Relaxed structures: Im-3m W(110) on P2/c GdTaO4(001)

8 cells of W(110) on 2 of GdTaO4(001), with [1-1-1] along [010]; the film is strained by +4.2% and −4.6% in the plane and +0.5% along its normal. The learned potential PET-MAD placed the film on the substrate, for up to three pairs of terminations. DFT then relaxed up to 6 Å on each side of the interface, with the rest of the substrate held and the rest of the film rigid, and the same atoms of each slab alone.

The slab of P2/c GdTaO4(001) alone (14 Gd, 56 O and 14 Ta atoms), relaxed in r2SCAN+rVV10:
84
Lattice="0 5.4617 0 -10.282 0 0 0 0 32" pbc="T T F"
O -10.032 2.74 7.04
O -4.891 2.74 7.04
O -6.906 5.14 7.223
O -1.765 5.14 7.223
Gd -8.4 1.294 8.14
Gd -3.26 1.294 8.14
Ta -5.8 3.945 8.087
Ta -0.659 3.945 8.087
O -9.615 5.08 8.837
O -4.474 5.08 8.837
O -7.12 2.975 9.177
O -1.979 2.975 9.177
O -9.792 2.45 9.643
O -4.651 2.45 9.643
O -7.186 0.409 9.907
O -2.045 0.409 9.907
Ta -6 1.624 10.732
Ta -0.859 1.624 10.732
Gd -8.588 4.163 10.722
Gd -3.448 4.163 10.722
O -9.991 0.396 11.53
O -4.85 0.396 11.53
O -7.353 2.407 11.946
O -2.212 2.407 11.946
O -10.112 3.023 12.15
O -4.971 3.023 12.15
O -7.5 5.005 12.572
O -2.359 5.005 12.572
Gd -8.889 1.283 13.355
Gd -3.748 1.283 13.355
Ta -6.319 3.785 13.355
Ta -1.178 3.785 13.355
O -10.278 5.005 14.138
O -5.137 5.005 14.138
O -7.653 3.068 14.633
O -2.512 3.068 14.633
O -5.294 2.394 14.722
O -0.153 2.394 14.722
O -7.81 0.457 15.217
O -2.669 0.457 15.217
Ta -6.628 1.676 16
Ta -1.487 1.676 16
Gd -9.199 4.179 16
Gd -4.058 4.179 16
O -5.447 0.457 16.782
O -0.306 0.457 16.782
O -7.962 2.394 17.277
O -2.821 2.394 17.277
O -5.604 3.068 17.367
O -0.463 3.068 17.367
O -8.119 5.005 17.862
O -2.978 5.005 17.862
Gd -9.508 1.283 18.645
Gd -4.367 1.283 18.645
Ta -6.938 3.785 18.645
Ta -1.797 3.785 18.645
O -5.756 5.005 19.427
O -0.615 5.005 19.427
O -8.276 3.034 19.869
O -3.135 3.034 19.869
O -5.902 2.409 20.069
O -0.761 2.409 20.069
O -8.394 0.408 20.497
O -3.253 0.408 20.497
Ta -7.253 1.643 21.292
Ta -2.112 1.643 21.292
Gd -9.815 4.165 21.302
Gd -4.674 4.165 21.302
O -6.089 0.416 22.133
O -0.948 0.416 22.133
O -8.592 2.463 22.401
O -3.451 2.463 22.401
O -6.133 2.976 22.832
O -0.992 2.976 22.832
O -8.79 5.083 23.213
O -3.649 5.083 23.213
Gd -10.015 1.294 23.946
Gd -4.874 1.294 23.946
Ta -7.466 3.925 23.929
Ta -2.325 3.925 23.929
O -6.348 5.092 24.811
O -1.207 5.092 24.811
O -8.329 2.721 25.003
O -3.188 2.721 25.003
